Relaxed structures: P-3m1 Sc2C(0001) on F-43m BAs(110)

10 cells of Sc2C(0001) on 6 of BAs(110), with [1-100] along [1-1-2]; the film is strained by +1.8% and −0.3% in the plane and +0.2% along its normal. The learned potential PET-MAD placed the film on the substrate, for up to three pairs of terminations. DFT then relaxed up to 6 Å on each side of the interface, with the rest of the substrate held and the rest of the film rigid, and the same atoms of each slab alone.

The interface (84 As, 84 B, 30 C and 60 Sc atoms), relaxed in r2SCAN+rVV10:
258
Lattice="3.3803 4.7805 0 -13.5212 9.5609 0 0 0 51.2" pbc="T T F"
As -0.003 1.116 6.735
As -6.764 5.897 6.735
As -3.384 5.897 6.735
As -0.003 5.897 6.735
As -10.144 10.677 6.735
As -6.764 10.677 6.735
B -1.693 2.119 7.261
B -8.454 6.899 7.261
B -5.073 6.899 7.261
B -1.693 6.899 7.261
B -11.834 11.68 7.261
B -8.454 11.68 7.261
As -5.071 3.611 8.576
As -1.69 3.611 8.576
As 1.69 3.611 8.576
B -3.381 4.776 8.56
B -0.001 4.776 8.56
As -11.831 8.392 8.576
As -8.451 8.392 8.576
As -5.071 8.392 8.576
B -10.142 9.556 8.56
B -6.762 9.556 8.56
B -3.381 9.556 8.56
B -10.142 14.337 8.56
As 0.003 1.188 10.262
B -1.688 2.383 10.279
As -6.758 5.969 10.262
As -3.378 5.969 10.262
As 0.003 5.969 10.262
B -8.448 7.164 10.279
B -5.068 7.164 10.279
B -1.688 7.164 10.279
As -10.138 10.749 10.262
As -6.758 10.749 10.262
B -11.829 11.944 10.279
B -8.448 11.944 10.279
B 0 0 11.954
As -5.07 3.585 11.954
As -1.69 3.585 11.954
As 1.69 3.585 11.954
B -6.761 4.78 11.954
B -3.38 4.78 11.954
B 0 4.78 11.954
As -11.831 8.366 11.954
As -8.451 8.366 11.954
As -5.07 8.366 11.954
B -10.141 9.561 11.954
B -6.761 9.561 11.954
As 0 1.195 13.644
B -1.69 2.39 13.644
B 1.69 2.39 13.644
As -6.761 5.976 13.644
As -3.38 5.976 13.644
As 0 5.976 13.644
B -8.451 7.171 13.644
B -5.07 7.171 13.644
B -1.69 7.171 13.644
As -10.141 10.756 13.644
As -6.761 10.756 13.644
B -8.451 11.951 13.644
B 0 0 15.334
As -5.07 3.585 15.334
As -1.69 3.585 15.334
As 1.69 3.585 15.334
B -6.761 4.78 15.334
B -3.38 4.78 15.334
B 0 4.78 15.334
As -11.831 8.366 15.334
As -8.451 8.366 15.334
As -5.07 8.366 15.334
B -10.141 9.561 15.334
B -6.761 9.561 15.334
As 0 1.195 17.024
B -1.69 2.39 17.024
B 1.69 2.39 17.024
As -6.761 5.976 17.024
As -3.38 5.976 17.024
As 0 5.976 17.024
B -8.451 7.171 17.024
B -5.07 7.171 17.024
B -1.69 7.171 17.024
As -10.141 10.756 17.024
As -6.761 10.756 17.024
B -8.451 11.951 17.024
B 0 0 18.715
As -5.07 3.585 18.715
As -1.69 3.585 18.715
As 1.69 3.585 18.715
B -6.761 4.78 18.715
B -3.38 4.78 18.715
B 0 4.78 18.715
As -11.831 8.366 18.715
As -8.451 8.366 18.715
As -5.07 8.366 18.715
B -10.141 9.561 18.715
B -6.761 9.561 18.715
As 0 1.195 20.405
B -1.69 2.39 20.405
B 1.69 2.39 20.405
As -6.761 5.976 20.405
As -3.38 5.976 20.405
As 0 5.976 20.405
B -8.451 7.171 20.405
B -5.07 7.171 20.405
B -1.69 7.171 20.405
As -10.141 10.756 20.405
As -6.761 10.756 20.405
B -8.451 11.951 20.405
B 0 0 22.095
As -5.07 3.585 22.095
As -1.69 3.585 22.095
As 1.69 3.585 22.095
B -6.761 4.78 22.095
B -3.38 4.78 22.095
B 0 4.78 22.095
As -11.831 8.366 22.095
As -8.451 8.366 22.095
As -5.07 8.366 22.095
B -10.141 9.561 22.095
B -6.761 9.561 22.095
As 0 1.195 23.785
B -1.69 2.39 23.785
B 1.69 2.39 23.785
As -6.761 5.976 23.785
As -3.38 5.976 23.785
As 0 5.976 23.785
B -8.451 7.171 23.785
B -5.07 7.171 23.785
B -1.69 7.171 23.785
As -10.141 10.756 23.785
As -6.761 10.756 23.785
B -8.451 11.951 23.785
B -0.002 0.007 25.476
As -5.046 3.596 25.46
As -1.707 3.591 25.463
As 1.7 3.581 25.473
B -3.374 4.805 25.452
B -0.001 4.764 25.486
As -8.456 8.338 25.455
As -11.824 8.38 25.487
As -5.086 8.377 25.471
B -3.37 9.543 25.491
B -10.125 9.563 25.491
B -6.786 9.556 25.486
B -1.734 2.384 27.125
As -3.363 6.058 27.113
B -8.453 7.068 27.079
B -5.088 7.172 27.129
B -1.649 7.19 27.133
B -11.806 11.923 27.137
As -0.024 1.233 27.158
As -6.745 5.922 27.221
As -0.008 5.935 27.217
As -6.793 10.716 27.222
As -10.101 10.752 27.218
B -8.443 11.98 27.178
As -8.463 8.206 28.709
As 1.665 3.503 28.841
As -4.934 3.633 28.826
As -1.77 3.6 28.802
B -3.379 4.971 28.76
B -0.015 0.173 28.874
B -0.02 4.711 28.937
As -5.052 8.293 28.881
As -11.868 8.493 28.89
B -10.002 9.588 28.939
B -6.763 4.798 29.021
B -6.841 9.541 28.972
Sc -0.26 2.841 30.947
Sc -5.801 6.506 30.939
Sc -11.194 10.451 30.938
Sc -0.017 6.189 30.965
Sc -2.874 8.01 31.012
Sc -5.373 10.011 30.975
Sc 2.788 4.25 31.089
Sc -3.055 4.613 31.058
Sc -8.418 8.699 31.145
Sc -8.054 11.778 31.067
C -1.934 6.266 32.227
C 0.493 1.068 32.314
C -2.217 2.937 32.3
C 0.811 4.436 32.285
C -4.987 4.824 32.265
C -7.641 6.82 32.26
C -4.651 8.191 32.324
C -10.366 8.688 32.298
C -9.981 12.018 32.262
C -7.273 10.154 32.427
Sc 1.601 2.653 33.444
Sc -4.2 3.07 33.44
Sc -1.101 4.543 33.444
Sc -6.895 5.016 33.445
Sc -3.867 6.416 33.441
Sc -1.442 1.218 33.462
Sc -9.537 6.968 33.499
Sc -6.509 8.352 33.498
Sc -12.25 8.854 33.469
Sc -9.257 10.308 33.509
Sc 0.48 1.058 36.515
Sc -2.224 2.971 36.515
Sc 0.818 4.405 36.515
Sc -4.929 4.883 36.515
Sc -1.886 6.317 36.515
Sc -7.633 6.795 36.515
Sc -4.59 8.229 36.515
Sc -10.337 8.707 36.515
Sc -7.295 10.141 36.515
Sc -9.999 12.053 36.515
C -1.433 1.218 37.745
C 1.61 2.652 37.745
C -4.137 3.13 37.745
C -1.095 4.564 37.745
C -6.841 5.042 37.745
C -3.799 6.476 37.745
C -9.545 6.954 37.745
C -6.503 8.388 37.745
C -12.25 8.866 37.745
C -9.207 10.3 37.745
Sc -0.306 2.813 38.973
Sc 2.736 4.247 38.973
Sc -3.01 4.725 38.973
Sc 0.032 6.159 38.973
Sc -5.715 6.637 38.973
Sc -2.672 8.071 38.973
Sc -8.419 8.549 38.973
Sc -5.376 9.983 38.973
Sc -11.123 10.461 38.973
Sc -8.081 11.896 38.973
Sc 0.487 1.02 41.992
Sc -2.218 2.932 41.992
Sc 0.825 4.366 41.992
Sc -4.922 4.844 41.992
Sc -1.879 6.279 41.992
Sc -7.626 6.756 41.992
Sc -4.584 8.191 41.992
Sc -10.33 8.669 41.992
Sc -7.288 10.103 41.992
Sc -9.992 12.015 41.992
C -1.425 1.183 43.258
C 1.617 2.617 43.258
C -4.129 3.095 43.258
C -1.087 4.529 43.258
C -6.833 5.007 43.258
C -3.791 6.441 43.258
C -9.538 6.919 43.258
C -6.495 8.354 43.258
C -12.242 8.832 43.258
C -9.2 10.266 43.258
Sc -0.299 2.775 44.41
Sc 2.743 4.21 44.41
Sc -3.004 4.688 44.41
Sc 0.039 6.122 44.41
Sc -5.708 6.6 44.41
Sc -2.666 8.034 44.41
Sc -8.412 8.512 44.41
Sc -5.37 9.946 44.41
Sc -11.116 10.424 44.41
Sc -8.074 11.858 44.41

The strained slab of P-3m1 Sc2C(0001) alone (30 C and 60 Sc atoms), relaxed in r2SCAN+rVV10:
90
Lattice="3.3803 4.7805 0 -13.5212 9.5609 0 0 0 26.88" pbc="T T F"
Sc -0.368 2.853 6.71
Sc 2.675 4.287 6.71
Sc -3.072 4.765 6.71
Sc -0.029 6.199 6.71
Sc -5.776 6.677 6.71
Sc -2.734 8.111 6.71
Sc -8.48 8.589 6.71
Sc -5.438 10.023 6.71
Sc -11.184 10.502 6.71
Sc -8.142 11.936 6.71
C 0.419 1.096 7.787
C -2.286 3.008 7.787
C 0.757 4.442 7.787
C -4.99 4.92 7.787
C -1.948 6.354 7.787
C -7.694 6.832 7.787
C -4.652 8.266 7.787
C -10.398 8.744 7.787
C -7.356 10.178 7.787
C -10.06 12.091 7.787
Sc -1.494 1.261 9.114
Sc 1.548 2.695 9.114
Sc -4.198 3.173 9.114
Sc -1.156 4.607 9.114
Sc -6.902 5.085 9.114
Sc -3.86 6.519 9.114
Sc -9.607 6.997 9.114
Sc -6.564 8.431 9.114
Sc -12.311 8.909 9.114
Sc -9.268 10.344 9.114
Sc -0.435 2.837 12.213
Sc 2.607 4.272 12.213
Sc -3.14 4.75 12.213
Sc -0.097 6.184 12.213
Sc -5.844 6.662 12.213
Sc -2.802 8.096 12.213
Sc -8.548 8.574 12.213
Sc -5.506 10.008 12.213
Sc -11.252 10.486 12.213
Sc -8.21 11.92 12.213
C 0.356 1.084 13.443
C -2.348 2.997 13.443
C 0.694 4.431 13.443
C -5.052 4.909 13.443
C -2.01 6.343 13.443
C -7.756 6.821 13.443
C -4.714 8.255 13.443
C -10.461 8.733 13.443
C -7.418 10.167 13.443
C -10.123 12.079 13.443
Sc -1.56 1.245 14.671
Sc 1.483 2.68 14.671
Sc -4.264 3.158 14.671
Sc -1.221 4.592 14.671
Sc -6.968 5.07 14.671
Sc -3.926 6.504 14.671
Sc -9.672 6.982 14.671
Sc -6.63 8.416 14.671
Sc -12.376 8.894 14.671
Sc -9.334 10.328 14.671
Sc -0.429 2.799 17.69
Sc 2.614 4.233 17.69
Sc -3.133 4.711 17.69
Sc -0.091 6.145 17.69
Sc -5.837 6.623 17.69
Sc -2.795 8.057 17.69
Sc -8.541 8.536 17.69
Sc -5.499 9.97 17.69
Sc -11.246 10.448 17.69
Sc -8.203 11.882 17.69
C 0.364 1.05 18.956
C -2.34 2.962 18.956
C 0.702 4.396 18.956
C -5.045 4.874 18.956
C -2.002 6.308 18.956
C -7.749 6.786 18.956
C -4.707 8.22 18.956
C -10.453 8.698 18.956
C -7.411 10.133 18.956
C -10.115 12.045 18.956
Sc -1.553 1.208 20.108
Sc 1.489 2.642 20.108
Sc -4.257 3.12 20.108
Sc -1.215 4.554 20.108
Sc -6.961 5.032 20.108
Sc -3.919 6.467 20.108
Sc -9.666 6.945 20.108
Sc -6.623 8.379 20.108
Sc -12.37 8.857 20.108
Sc -9.328 10.291 20.108
